Relaxed structures from a DFT study of the reaction AsH3(g) + H* → AsH2* + H2(g) (exchange with a surface group; the two bonds swap partners) at a surface Si atom on H-covered Si(001)-2×1

They can include metastable forms and reference structures, such as a clean host or a free molecule. Learned potentials proposed many of the starting structures, and made any amorphous part.

A slab (H48Si112), relaxed in r2SCAN+rVV10 with the first 64 atoms held:
160
Lattice="15.3748 0 0 0 15.3748 0 0 0 27.5" pbc="T T F"
H 1.922 0.789 6
H 5.766 0.789 6
H 9.609 0.789 6
H 13.453 0.789 6
H 1.922 3.055 6
H 5.766 3.055 6
H 9.609 3.055 6
H 13.453 3.055 6
H 1.922 4.633 6
H 5.766 4.633 6
H 9.609 4.633 6
H 13.453 4.633 6
H 1.922 6.899 6
H 5.766 6.899 6
H 9.609 6.899 6
H 13.453 6.899 6
H 1.922 8.476 6
H 5.766 8.476 6
H 9.609 8.476 6
H 13.453 8.476 6
H 1.922 10.742 6
H 5.766 10.742 6
H 9.609 10.742 6
H 13.453 10.742 6
H 1.922 12.32 6
H 5.766 12.32 6
H 9.609 12.32 6
H 13.453 12.32 6
H 1.922 14.586 6
H 5.766 14.586 6
H 9.609 14.586 6
H 13.453 14.586 6
Si 1.922 1.922 6.968
Si 5.766 1.922 6.968
Si 9.609 1.922 6.968
Si 13.453 1.922 6.968
Si 1.922 5.766 6.968
Si 5.766 5.766 6.968
Si 9.609 5.766 6.968
Si 13.453 5.766 6.968
Si 1.922 9.609 6.968
Si 5.766 9.609 6.968
Si 9.609 9.609 6.968
Si 13.453 9.609 6.968
Si 1.922 13.453 6.968
Si 5.766 13.453 6.968
Si 9.609 13.453 6.968
Si 13.453 13.453 6.968
Si 0 1.922 8.327
Si 3.844 1.922 8.327
Si 7.687 1.922 8.327
Si 11.531 1.922 8.327
Si 0 5.766 8.327
Si 3.844 5.766 8.327
Si 7.687 5.766 8.327
Si 11.531 5.766 8.327
Si 0 9.609 8.327
Si 3.844 9.609 8.327
Si 7.687 9.609 8.327
Si 11.531 9.609 8.327
Si 0 13.453 8.327
Si 3.844 13.453 8.327
Si 7.687 13.453 8.327
Si 11.531 13.453 8.327
Si 3.877 0 9.684
Si 7.654 0 9.684
Si 11.564 0 9.684
Si 15.342 0 9.684
Si 3.877 3.844 9.684
Si 7.654 3.844 9.684
Si 11.564 3.844 9.684
Si 15.342 3.844 9.684
Si 3.877 7.687 9.684
Si 7.654 7.687 9.684
Si 11.564 7.687 9.684
Si 15.342 7.687 9.684
Si 3.877 11.531 9.684
Si 7.654 11.531 9.684
Si 11.564 11.531 9.684
Si 15.342 11.531 9.684
Si 1.922 0 10.958
Si 9.609 0 10.958
Si 1.922 3.844 10.958
Si 9.609 3.844 10.958
Si 1.922 7.687 10.958
Si 9.609 7.687 10.958
Si 1.922 11.531 10.958
Si 9.609 11.531 10.958
Si 5.766 0 11.126
Si 13.453 0 11.126
Si 5.766 3.844 11.126
Si 13.453 3.844 11.126
Si 5.765 7.687 11.126
Si 13.453 7.687 11.126
Si 5.766 11.531 11.126
Si 13.453 11.531 11.126
Si 1.922 1.922 12.274
Si 9.609 1.922 12.274
Si 1.922 5.765 12.274
Si 9.609 5.766 12.273
Si 1.922 9.609 12.273
Si 9.609 9.609 12.274
Si 1.922 13.453 12.274
Si 9.609 13.453 12.274
Si 5.765 1.922 12.527
Si 13.453 1.922 12.527
Si 5.765 5.765 12.527
Si 13.453 5.766 12.527
Si 5.765 9.609 12.527
Si 13.453 9.609 12.527
Si 5.765 13.453 12.527
Si 13.453 13.453 12.527
Si 0.109 1.922 13.767
Si 3.734 1.922 13.767
Si 7.797 1.922 13.767
Si 11.422 1.922 13.767
Si 0.109 5.765 13.767
Si 3.734 5.765 13.767
Si 7.797 5.765 13.767
Si 11.422 5.766 13.767
Si 0.109 9.609 13.767
Si 3.734 9.609 13.767
Si 7.797 9.609 13.767
Si 11.422 9.609 13.767
Si 0.109 13.453 13.767
Si 3.734 13.453 13.767
Si 7.797 13.453 13.767
Si 11.422 13.453 13.767
Si 0.718 0 14.987
Si 3.126 0 14.987
Si 8.405 0 14.987
Si 10.813 0 14.987
Si 0.717 3.844 14.987
Si 3.126 3.844 14.987
Si 8.405 3.844 14.987
Si 10.814 3.844 14.987
Si 0.718 7.687 14.986
Si 3.126 7.687 14.987
Si 8.405 7.687 14.987
Si 10.813 7.687 14.987
Si 0.718 11.531 14.987
Si 3.126 11.531 14.987
Si 8.405 11.531 14.986
Si 10.813 11.531 14.987
H 0.182 0 16.38
H 3.661 0.001 16.381
H 7.87 -0.001 16.381
H 11.349 0 16.381
H 0.181 3.844 16.38
H 3.661 3.844 16.381
H 7.87 3.844 16.381
H 11.349 3.844 16.38
H 0.183 7.687 16.38
H 3.661 7.688 16.38
H 7.87 7.687 16.381
H 11.348 7.687 16.381
H 0.182 11.53 16.381
H 3.662 11.531 16.38
H 7.87 11.531 16.38
H 11.348 11.531 16.381

A slab (AsH51Si112), relaxed in r2SCAN+rVV10 with the first 64 atoms held:
164
Lattice="15.3748 0 0 0 15.3748 0 0 0 27.5" pbc="T T F"
H 1.922 0.789 6
H 5.766 0.789 6
H 9.609 0.789 6
H 13.453 0.789 6
H 1.922 3.055 6
H 5.766 3.055 6
H 9.609 3.055 6
H 13.453 3.055 6
H 1.922 4.633 6
H 5.766 4.633 6
H 9.609 4.633 6
H 13.453 4.633 6
H 1.922 6.899 6
H 5.766 6.899 6
H 9.609 6.899 6
H 13.453 6.899 6
H 1.922 8.476 6
H 5.766 8.476 6
H 9.609 8.476 6
H 13.453 8.476 6
H 1.922 10.742 6
H 5.766 10.742 6
H 9.609 10.742 6
H 13.453 10.742 6
H 1.922 12.32 6
H 5.766 12.32 6
H 9.609 12.32 6
H 13.453 12.32 6
H 1.922 14.586 6
H 5.766 14.586 6
H 9.609 14.586 6
H 13.453 14.586 6
Si 1.922 1.922 6.968
Si 5.766 1.922 6.968
Si 9.609 1.922 6.968
Si 13.453 1.922 6.968
Si 1.922 5.766 6.968
Si 5.766 5.766 6.968
Si 9.609 5.766 6.968
Si 13.453 5.766 6.968
Si 1.922 9.609 6.968
Si 5.766 9.609 6.968
Si 9.609 9.609 6.968
Si 13.453 9.609 6.968
Si 1.922 13.453 6.968
Si 5.766 13.453 6.968
Si 9.609 13.453 6.968
Si 13.453 13.453 6.968
Si 0 1.922 8.327
Si 3.844 1.922 8.327
Si 7.687 1.922 8.327
Si 11.531 1.922 8.327
Si 0 5.766 8.327
Si 3.844 5.766 8.327
Si 7.687 5.766 8.327
Si 11.531 5.766 8.327
Si 0 9.609 8.327
Si 3.844 9.609 8.327
Si 7.687 9.609 8.327
Si 11.531 9.609 8.327
Si 0 13.453 8.327
Si 3.844 13.453 8.327
Si 7.687 13.453 8.327
Si 11.531 13.453 8.327
Si 3.876 0 9.684
Si 7.655 0 9.684
Si 11.564 0 9.684
Si 15.342 0 9.684
Si 3.876 3.843 9.683
Si 7.655 3.843 9.683
Si 11.565 3.843 9.684
Si 15.341 3.844 9.684
Si 3.877 7.687 9.684
Si 7.655 7.688 9.684
Si 11.564 7.687 9.684
Si 15.342 7.687 9.684
Si 3.876 11.531 9.683
Si 7.655 11.531 9.683
Si 11.564 11.531 9.684
Si 15.341 11.531 9.684
Si 1.922 0 10.958
Si 9.609 0 10.958
Si 1.921 3.843 10.957
Si 9.609 3.843 10.957
Si 1.922 7.687 10.959
Si 9.61 7.688 10.959
Si 1.921 11.531 10.957
Si 9.609 11.531 10.958
Si 5.765 0 11.126
Si 13.453 0 11.127
Si 5.765 3.842 11.123
Si 13.453 3.844 11.127
Si 5.766 7.688 11.124
Si 13.453 7.687 11.127
Si 5.766 11.533 11.123
Si 13.453 11.53 11.127
Si 1.921 1.922 12.274
Si 9.61 1.922 12.274
Si 1.922 5.764 12.273
Si 9.61 5.765 12.274
Si 1.922 9.61 12.273
Si 9.61 9.61 12.274
Si 1.922 13.453 12.274
Si 9.61 13.453 12.274
Si 5.766 1.922 12.527
Si 13.453 1.922 12.529
Si 5.766 5.763 12.523
Si 13.452 5.766 12.53
Si 5.766 9.612 12.523
Si 13.452 9.608 12.53
Si 5.766 13.453 12.527
Si 13.453 13.452 12.529
Si 0.11 1.922 13.769
Si 3.734 1.922 13.767
Si 7.797 1.922 13.767
Si 11.422 1.922 13.769
Si 0.11 5.764 13.768
Si 3.737 5.763 13.764
Si 7.795 5.763 13.764
Si 11.42 5.766 13.769
Si 0.11 9.61 13.769
Si 3.737 9.612 13.764
Si 7.795 9.611 13.764
Si 11.421 9.608 13.77
Si 0.109 13.452 13.769
Si 3.735 13.453 13.768
Si 7.797 13.453 13.767
Si 11.422 13.452 13.769
Si 0.718 0 14.988
Si 3.126 0 14.987
Si 8.405 0 14.987
Si 10.813 0 14.987
Si 0.719 3.844 14.988
Si 3.128 3.844 14.987
Si 8.405 3.844 14.986
Si 10.813 3.844 14.989
Si 0.732 7.687 14.979
Si 3.137 7.687 14.98
Si 8.395 7.687 14.981
Si 10.801 7.687 14.985
Si 0.719 11.531 14.989
Si 3.127 11.531 14.987
Si 8.405 11.53 14.987
Si 10.813 11.53 14.989
H 0.183 -0.001 16.382
H 3.662 0 16.381
H 7.869 0 16.38
H 11.348 0 16.382
H 0.184 3.845 16.383
H 3.664 3.845 16.38
H 7.868 3.844 16.38
H 11.349 3.846 16.383
H 0.223 7.687 16.381
H 3.668 7.688 16.375
H 7.86 7.687 16.375
H 11.317 7.687 16.384
H 0.184 11.53 16.383
H 3.664 11.53 16.381
H 7.868 11.53 16.38
H 11.349 11.53 16.383
H 13.401 8.824 17.635
H 13.421 6.653 17.702
As 13.793 7.772 18.656
H 12.401 7.777 19.262

A slab (AsH51Si112), relaxed in r2SCAN+rVV10 with the first 64 atoms held:
164
Lattice="15.3748 0 0 0 15.3748 0 0 0 27.5" pbc="T T F"
H 1.922 0.789 6
H 5.766 0.789 6
H 9.609 0.789 6
H 13.453 0.789 6
H 1.922 3.055 6
H 5.766 3.055 6
H 9.609 3.055 6
H 13.453 3.055 6
H 1.922 4.633 6
H 5.766 4.633 6
H 9.609 4.633 6
H 13.453 4.633 6
H 1.922 6.899 6
H 5.766 6.899 6
H 9.609 6.899 6
H 13.453 6.899 6
H 1.922 8.476 6
H 5.766 8.476 6
H 9.609 8.476 6
H 13.453 8.476 6
H 1.922 10.742 6
H 5.766 10.742 6
H 9.609 10.742 6
H 13.453 10.742 6
H 1.922 12.32 6
H 5.766 12.32 6
H 9.609 12.32 6
H 13.453 12.32 6
H 1.922 14.586 6
H 5.766 14.586 6
H 9.609 14.586 6
H 13.453 14.586 6
Si 1.922 1.922 6.968
Si 5.766 1.922 6.968
Si 9.609 1.922 6.968
Si 13.453 1.922 6.968
Si 1.922 5.766 6.968
Si 5.766 5.766 6.968
Si 9.609 5.766 6.968
Si 13.453 5.766 6.968
Si 1.922 9.609 6.968
Si 5.766 9.609 6.968
Si 9.609 9.609 6.968
Si 13.453 9.609 6.968
Si 1.922 13.453 6.968
Si 5.766 13.453 6.968
Si 9.609 13.453 6.968
Si 13.453 13.453 6.968
Si 0 1.922 8.327
Si 3.844 1.922 8.327
Si 7.687 1.922 8.327
Si 11.531 1.922 8.327
Si 0 5.766 8.327
Si 3.844 5.766 8.327
Si 7.687 5.766 8.327
Si 11.531 5.766 8.327
Si 0 9.609 8.327
Si 3.844 9.609 8.327
Si 7.687 9.609 8.327
Si 11.531 9.609 8.327
Si 0 13.453 8.327
Si 3.844 13.453 8.327
Si 7.687 13.453 8.327
Si 11.531 13.453 8.327
Si 3.876 0 9.684
Si 7.653 0 9.683
Si 11.564 0 9.684
Si 15.342 0 9.684
Si 3.877 3.844 9.684
Si 7.655 3.844 9.685
Si 11.564 3.844 9.684
Si 15.342 3.844 9.684
Si 3.877 7.687 9.684
Si 7.655 7.687 9.685
Si 11.564 7.687 9.684
Si 15.342 7.687 9.684
Si 3.876 11.531 9.684
Si 7.653 11.532 9.683
Si 11.564 11.531 9.683
Si 15.342 11.531 9.683
Si 1.922 0 10.958
Si 9.608 -0.001 10.956
Si 1.922 3.844 10.958
Si 9.61 3.846 10.96
Si 1.922 7.687 10.958
Si 9.61 7.686 10.96
Si 1.922 11.531 10.958
Si 9.607 11.533 10.955
Si 5.765 0 11.126
Si 13.453 -0.001 11.125
Si 5.766 3.844 11.127
Si 13.453 3.844 11.126
Si 5.766 7.687 11.127
Si 13.453 7.686 11.126
Si 5.765 11.531 11.126
Si 13.454 11.532 11.124
Si 1.922 1.922 12.274
Si 9.607 1.921 12.27
Si 1.923 5.766 12.274
Si 9.614 5.766 12.28
Si 1.921 9.609 12.274
Si 9.606 9.612 12.269
Si 1.922 13.453 12.274
Si 9.609 13.453 12.273
Si 5.766 1.922 12.528
Si 13.454 1.921 12.525
Si 5.767 5.766 12.529
Si 13.453 5.765 12.529
Si 5.765 9.609 12.528
Si 13.454 9.61 12.524
Si 5.765 13.453 12.528
Si 13.453 13.453 12.527
Si 0.109 1.921 13.767
Si 3.734 1.922 13.768
Si 7.797 1.922 13.768
Si 11.421 1.919 13.759
Si 0.11 5.765 13.768
Si 3.735 5.766 13.769
Si 7.799 5.766 13.771
Si 11.426 5.765 13.778
Si 0.109 9.609 13.768
Si 3.734 9.609 13.768
Si 7.797 9.61 13.767
Si 11.421 9.615 13.756
Si 0.109 13.453 13.767
Si 3.734 13.453 13.768
Si 7.797 13.453 13.768
Si 11.422 13.453 13.767
Si 0.717 0 14.987
Si 3.126 0 14.987
Si 8.406 0 14.987
Si 10.814 0.001 14.985
Si 0.717 3.843 14.987
Si 3.126 3.843 14.988
Si 8.408 3.843 14.989
Si 10.816 3.835 14.987
Si 0.716 7.687 14.988
Si 3.125 7.688 14.988
Si 8.407 7.689 14.989
Si 10.815 7.698 14.979
Si 0.717 11.531 14.987
Si 3.125 11.531 14.987
Si 8.406 11.531 14.987
Si 10.814 11.531 14.985
H 0.182 -0.001 16.381
H 3.661 0.001 16.381
H 7.871 0 16.381
H 11.351 0.006 16.378
H 0.182 3.842 16.381
H 3.661 3.843 16.382
H 7.873 3.841 16.384
H 11.354 3.806 16.377
H 0.179 7.687 16.381
H 3.66 7.688 16.382
H 7.879 7.689 16.386
H 11.355 7.741 16.369
H 0.181 11.53 16.381
H 3.661 11.531 16.381
H 7.871 11.53 16.381
H 11.352 11.525 16.377
H 12.713 5.705 17.679
H 10.602 5.763 18.181
As 11.886 6.244 18.83
H 12.034 4.944 19.602

A slab (AsH51Si112), relaxed in r2SCAN+rVV10 with the first 64 atoms held:
164
Lattice="15.3748 0 0 0 15.3748 0 0 0 27.5" pbc="T T F"
H 1.922 0.789 6
H 5.766 0.789 6
H 9.609 0.789 6
H 13.453 0.789 6
H 1.922 3.055 6
H 5.766 3.055 6
H 9.609 3.055 6
H 13.453 3.055 6
H 1.922 4.633 6
H 5.766 4.633 6
H 9.609 4.633 6
H 13.453 4.633 6
H 1.922 6.899 6
H 5.766 6.899 6
H 9.609 6.899 6
H 13.453 6.899 6
H 1.922 8.476 6
H 5.766 8.476 6
H 9.609 8.476 6
H 13.453 8.476 6
H 1.922 10.742 6
H 5.766 10.742 6
H 9.609 10.742 6
H 13.453 10.742 6
H 1.922 12.32 6
H 5.766 12.32 6
H 9.609 12.32 6
H 13.453 12.32 6
H 1.922 14.586 6
H 5.766 14.586 6
H 9.609 14.586 6
H 13.453 14.586 6
Si 1.922 1.922 6.968
Si 5.766 1.922 6.968
Si 9.609 1.922 6.968
Si 13.453 1.922 6.968
Si 1.922 5.766 6.968
Si 5.766 5.766 6.968
Si 9.609 5.766 6.968
Si 13.453 5.766 6.968
Si 1.922 9.609 6.968
Si 5.766 9.609 6.968
Si 9.609 9.609 6.968
Si 13.453 9.609 6.968
Si 1.922 13.453 6.968
Si 5.766 13.453 6.968
Si 9.609 13.453 6.968
Si 13.453 13.453 6.968
Si 0 1.922 8.327
Si 3.844 1.922 8.327
Si 7.687 1.922 8.327
Si 11.531 1.922 8.327
Si 0 5.766 8.327
Si 3.844 5.766 8.327
Si 7.687 5.766 8.327
Si 11.531 5.766 8.327
Si 0 9.609 8.327
Si 3.844 9.609 8.327
Si 7.687 9.609 8.327
Si 11.531 9.609 8.327
Si 0 13.453 8.327
Si 3.844 13.453 8.327
Si 7.687 13.453 8.327
Si 11.531 13.453 8.327
Si 3.877 0 9.684
Si 7.654 0 9.684
Si 11.564 0 9.683
Si 15.342 0 9.683
Si 3.877 3.844 9.684
Si 7.654 3.844 9.684
Si 11.565 3.843 9.683
Si 15.343 3.843 9.683
Si 3.877 7.688 9.685
Si 7.654 7.688 9.685
Si 11.563 7.688 9.684
Si 15.343 7.688 9.684
Si 3.877 11.53 9.685
Si 7.654 11.531 9.685
Si 11.563 11.53 9.684
Si 15.342 11.531 9.684
Si 1.922 0.001 10.957
Si 9.61 0.001 10.956
Si 1.922 3.844 10.958
Si 9.61 3.842 10.955
Si 1.923 7.688 10.959
Si 9.608 7.688 10.959
Si 1.922 11.531 10.959
Si 9.608 11.529 10.96
Si 5.765 0 11.126
Si 13.453 0.001 11.124
Si 5.765 3.844 11.126
Si 13.454 3.842 11.123
Si 5.766 7.689 11.128
Si 13.453 7.687 11.124
Si 5.766 11.529 11.129
Si 13.453 11.532 11.124
Si 1.922 1.922 12.274
Si 9.609 1.922 12.273
Si 1.922 5.766 12.274
Si 9.612 5.763 12.27
Si 1.923 9.61 12.277
Si 9.605 9.609 12.28
Si 1.921 13.454 12.272
Si 9.611 13.454 12.271
Si 5.765 1.922 12.528
Si 13.453 1.922 12.526
Si 5.766 5.766 12.527
Si 13.454 5.764 12.523
Si 5.766 9.609 12.536
Si 13.452 9.61 12.524
Si 5.765 13.453 12.527
Si 13.453 13.454 12.525
Si 0.109 1.922 13.767
Si 3.734 1.923 13.768
Si 7.797 1.922 13.767
Si 11.422 1.922 13.767
Si 0.108 5.764 13.765
Si 3.734 5.767 13.768
Si 7.8 5.763 13.761
Si 11.425 5.763 13.762
Si 0.107 9.61 13.765
Si 3.733 9.611 13.776
Si 7.796 9.606 13.783
Si 11.424 9.609 13.766
Si 0.108 13.455 13.765
Si 3.732 13.455 13.765
Si 7.798 13.455 13.763
Si 11.423 13.454 13.765
Si 0.717 0 14.986
Si 3.125 0.001 14.987
Si 8.406 0 14.986
Si 10.814 0 14.986
Si 0.717 3.844 14.986
Si 3.125 3.845 14.987
Si 8.406 3.844 14.985
Si 10.814 3.844 14.986
Si 0.71 7.687 14.984
Si 3.118 7.686 14.988
Si 8.416 7.676 14.987
Si 10.822 7.684 14.982
Si 0.711 11.533 14.984
Si 3.118 11.536 14.987
Si 8.411 11.538 14.986
Si 10.818 11.532 14.985
H 0.181 -0.001 16.38
H 3.66 -0.001 16.381
H 11.35 -0.001 16.38
H 0.181 3.845 16.38
H 3.66 3.847 16.382
H 7.869 3.848 16.379
H 11.35 3.846 16.379
H 7.894 7.646 16.383
H 0.175 7.687 16.378
H 3.641 7.681 16.386
H 11.358 7.683 16.376
H 0.176 11.533 16.377
H 3.641 11.548 16.384
H 11.353 11.534 16.379
H 7.882 11.563 16.382
H 7.87 15.372 16.38
H 5.87 9.512 16.482
As 5.758 9.766 17.975
H 5.405 8.311 18.231
H 7.235 9.486 18.171

A slab (AsH49Si112), relaxed in r2SCAN+rVV10 with the first 64 atoms held:
162
Lattice="15.3748 0 0 0 15.3748 0 0 0 27.5" pbc="T T F"
H 1.922 0.789 6
H 5.766 0.789 6
H 9.609 0.789 6
H 13.453 0.789 6
H 1.922 3.055 6
H 5.766 3.055 6
H 9.609 3.055 6
H 13.453 3.055 6
H 1.922 4.633 6
H 5.766 4.633 6
H 9.609 4.633 6
H 13.453 4.633 6
H 1.922 6.899 6
H 5.766 6.899 6
H 9.609 6.899 6
H 13.453 6.899 6
H 1.922 8.476 6
H 5.766 8.476 6
H 9.609 8.476 6
H 13.453 8.476 6
H 1.922 10.742 6
H 5.766 10.742 6
H 9.609 10.742 6
H 13.453 10.742 6
H 1.922 12.32 6
H 5.766 12.32 6
H 9.609 12.32 6
H 13.453 12.32 6
H 1.922 14.586 6
H 5.766 14.586 6
H 9.609 14.586 6
H 13.453 14.586 6
Si 1.922 1.922 6.968
Si 5.766 1.922 6.968
Si 9.609 1.922 6.968
Si 13.453 1.922 6.968
Si 1.922 5.766 6.968
Si 5.766 5.766 6.968
Si 9.609 5.766 6.968
Si 13.453 5.766 6.968
Si 1.922 9.609 6.968
Si 5.766 9.609 6.968
Si 9.609 9.609 6.968
Si 13.453 9.609 6.968
Si 1.922 13.453 6.968
Si 5.766 13.453 6.968
Si 9.609 13.453 6.968
Si 13.453 13.453 6.968
Si 0 1.922 8.327
Si 3.844 1.922 8.327
Si 7.687 1.922 8.327
Si 11.531 1.922 8.327
Si 0 5.766 8.327
Si 3.844 5.766 8.327
Si 7.687 5.766 8.327
Si 11.531 5.766 8.327
Si 0 9.609 8.327
Si 3.844 9.609 8.327
Si 7.687 9.609 8.327
Si 11.531 9.609 8.327
Si 0 13.453 8.327
Si 3.844 13.453 8.327
Si 7.687 13.453 8.327
Si 11.531 13.453 8.327
Si 3.876 0 9.684
Si 7.655 0 9.684
Si 11.564 0 9.684
Si 15.342 0 9.685
Si 3.877 3.844 9.684
Si 7.654 3.844 9.684
Si 11.565 3.843 9.683
Si 15.342 3.844 9.684
Si 3.876 7.687 9.684
Si 7.654 7.687 9.684
Si 11.564 7.687 9.684
Si 15.342 7.687 9.684
Si 3.876 11.531 9.684
Si 7.654 11.531 9.684
Si 11.565 11.531 9.683
Si 15.342 11.531 9.684
Si 1.922 0 10.959
Si 9.609 0 10.959
Si 1.922 3.844 10.958
Si 9.61 3.842 10.956
Si 1.922 7.687 10.958
Si 9.609 7.688 10.957
Si 1.922 11.531 10.959
Si 9.61 11.532 10.956
Si 5.765 0 11.125
Si 13.452 0 11.127
Si 5.765 3.844 11.125
Si 13.453 3.843 11.126
Si 5.765 7.687 11.125
Si 13.452 7.687 11.127
Si 5.765 11.531 11.126
Si 13.452 11.531 11.126
Si 1.922 1.922 12.274
Si 9.609 1.922 12.275
Si 1.922 5.766 12.275
Si 9.612 5.764 12.27
Si 1.922 9.609 12.275
Si 9.609 9.61 12.272
Si 1.922 13.453 12.274
Si 9.609 13.452 12.273
Si 5.765 1.922 12.527
Si 13.453 1.922 12.529
Si 5.766 5.766 12.527
Si 13.452 5.764 12.527
Si 5.764 9.608 12.527
Si 13.451 9.609 12.528
Si 5.765 13.453 12.526
Si 13.452 13.452 12.528
Si 0.11 1.922 13.768
Si 3.735 1.922 13.768
Si 7.796 1.923 13.767
Si 11.421 1.922 13.769
Si 0.109 5.764 13.767
Si 3.735 5.766 13.768
Si 7.8 5.767 13.761
Si 11.421 5.764 13.767
Si 0.108 9.61 13.767
Si 3.734 9.609 13.769
Si 7.796 9.609 13.763
Si 11.419 9.61 13.769
Si 0.109 13.453 13.768
Si 3.734 13.453 13.768
Si 7.796 13.452 13.766
Si 11.42 13.452 13.769
Si 0.718 0 14.988
Si 3.126 0 14.987
Si 8.404 0 14.986
Si 10.812 -0.001 14.987
Si 0.719 3.844 14.988
Si 3.127 3.844 14.988
Si 8.403 3.846 14.987
Si 10.811 3.844 14.989
Si 0.713 7.687 14.986
Si 3.121 7.687 14.987
Si 8.395 7.688 14.989
Si 10.803 7.685 14.981
Si 0.718 11.531 14.988
Si 3.127 11.531 14.988
Si 8.402 11.53 14.987
Si 10.81 11.531 14.989
H 0.183 0 16.381
H 3.662 0 16.381
H 11.346 -0.001 16.382
H 0.184 3.844 16.382
H 3.665 3.847 16.381
H 7.865 3.847 16.38
H 11.345 3.847 16.383
H 0.179 7.686 16.38
H 3.651 7.687 16.383
H 11.327 7.684 16.381
H 0.183 11.53 16.382
H 3.663 11.531 16.381
H 7.861 11.535 16.379
H 11.346 11.531 16.383
H 7.868 15.373 16.38
H 6.186 7.875 16.829
As 7.616 7.554 17.237
H 7.92 9.021 17.498
